Relaxed surfaces of ZnBe4Se5 (I-4)

Miller indices refer to the conventional cell with roughly a = 8.3 Å, c = 5.2 Å. A slab's termination, or an adsorbate's site, needn't be the most stable one. Unless it was free, the lattice is the bulk crystal's, which may come from another functional.

A (120) slab (24 Be, 30 Se and 6 Zn atoms), relaxed in r2SCAN+rVV10:
60
Lattice="5.2517 0 0 0 18.5254 0 0 0 23.4208" pbc="T T F"
Se 3.758 0.062 6.81
Se 4.036 10.938 6.91
Se 4.071 14.984 6.931
Se 3.936 3.713 7.04
Se 3.905 7.371 7.037
Zn 2.938 12.968 7.432
Be 2.89 1.898 7.522
Be 2.917 9.209 7.54
Be 2.919 16.718 7.476
Be 2.902 5.537 7.563
Zn 5.131 0.009 8.813
Se 1.164 5.571 8.846
Be 5.158 11.067 8.831
Be 5.185 3.711 8.884
Be 5.191 7.433 8.853
Se 1.254 9.251 8.943
Be 5.173 14.835 8.86
Se 1.323 16.585 8.937
Se 1.311 1.958 8.988
Se 1.126 12.953 8.985
Se 3.779 11.129 10.634
Se 3.869 14.824 10.735
Se 3.975 3.595 10.798
Zn 2.566 5.56 10.839
Se 3.993 7.517 10.772
Be 2.576 9.252 10.781
Be 2.537 13 10.752
Be 2.541 16.651 10.82
Be 2.553 1.857 10.867
Se 3.774 18.516 10.864
Be 5.166 0.022 12.601
Be 5.202 7.421 12.64
Se 1.367 9.155 12.649
Zn 5.192 11.112 12.581
Se 1.349 13.078 12.622
Be 5.179 14.815 12.554
Se 1.148 16.682 12.557
Se 1.243 1.849 12.686
Be 5.163 3.673 12.669
Se 1.153 5.544 12.787
Se 3.752 3.719 14.436
Se 3.937 14.715 14.433
Se 3.949 0.088 14.484
Se 3.88 7.422 14.477
Be 2.559 12.962 14.537
Be 2.547 1.838 14.561
Be 2.532 5.606 14.59
Be 2.565 9.24 14.568
Se 3.79 11.102 14.575
Zn 2.505 16.664 14.608
Be 0.291 7.464 15.88
Be 0.277 11.136 15.858
Be 0.264 14.774 15.899
Be 0.293 18.48 15.945
Zn 0.312 3.705 15.989
Se 1.279 9.302 16.383
Se 1.31 12.96 16.381
Se 1.445 1.689 16.49
Se 1.41 5.734 16.511
Se 1.132 16.611 16.611

A (312) slab (24 Be, 30 Se and 6 Zn atoms), relaxed in r2SCAN+rVV10 with the first 20 atoms held:
60
Lattice="6.4198 0 0 2.1236 15.1374 0 0 0 23.465" pbc="T T F"
Se 5.406 3.818 10.679
Be 1.078 3.06 10.805
Be 5.368 6.047 10.826
Se 3.22 6.668 10.8
Zn 3.198 9.086 10.811
Se 7.338 9.892 10.833
Be 7.453 12.116 10.786
Se 5.334 12.87 10.811
Be 5.312 15.12 10.827
Se 1.123 0.828 10.931
Se 2.184 12.904 12.534
Be 2.107 6.065 12.641
Se 4.294 0.616 12.655
Zn 4.272 3.034 12.666
Se 1.992 3.84 12.688
Se 6.408 6.819 12.666
Be 6.386 9.068 12.682
Be 4.275 12.146 12.659
Be 2.146 15.133 12.68
Se 4.321 9.914 12.786
Se 1.165 0.776 6.825
Se 5.319 3.546 6.955
Se 2.965 6.834 6.998
Se 7.408 9.818 7.036
Se 5.323 12.868 7.061
Be 0.844 2.79 7.514
Zn 5.049 5.833 7.481
Be 2.873 8.915 7.533
Be 5.081 14.962 7.531
Be 7.186 11.894 7.561
Se 4.329 9.875 8.812
Zn 0.064 0.038 8.864
Be 4.281 3.035 8.862
Se 2.152 3.796 8.945
Be 2.128 6.063 8.912
Be 6.424 9.115 8.907
Be 4.314 12.11 8.903
Se 4.186 0.805 9.006
Se 2.164 12.754 8.955
Se 6.474 6.886 9.075
Se 3.265 6.869 14.396
Be 3.206 0.015 14.549
Se 1.079 0.772 14.498
Se 7.498 9.729 14.52
Se 5.224 12.933 14.516
Be 1.069 3.021 14.603
Be 5.356 6.116 14.582
Be 3.231 9.102 14.588
Zn 7.521 12.154 14.607
Se 5.411 3.858 14.664
Be 4.029 2.785 15.932
Be 6.064 8.916 15.93
Be 8.305 14.956 15.933
Zn 1.826 5.855 16.002
Be 3.953 11.96 15.966
Se 4.263 0.696 16.388
Se 2.112 3.561 16.496
Se 6.168 6.859 16.521
Se 4.194 9.864 16.454
Se 2.167 12.942 16.647
